Relaxed surfaces of Ir2Be3 (I4/mmm)

Miller indices refer to the conventional cell with roughly a = 2.8 Å, c = 13.2 Å. A slab's termination, or an adsorbate's site, needn't be the most stable one. Unless it was free, the lattice is the bulk crystal's, which may come from another functional.

A (001) slab (6 Be and 4 Ir atoms), relaxed in PBEsol:
10
Lattice="2.7938 0 0 0 2.7938 0 0 0 26.2321" pbc="T T F"
Be 0 0 7.341
Ir 1.397 1.397 8.408
Be 0 0 9.855
Ir 1.397 1.397 11.285
Be 0 0 12.554
Be 1.397 1.397 13.679
Ir 0 0 14.947
Be 1.397 1.397 16.377
Ir 0 0 17.824
Be 1.397 1.397 18.891
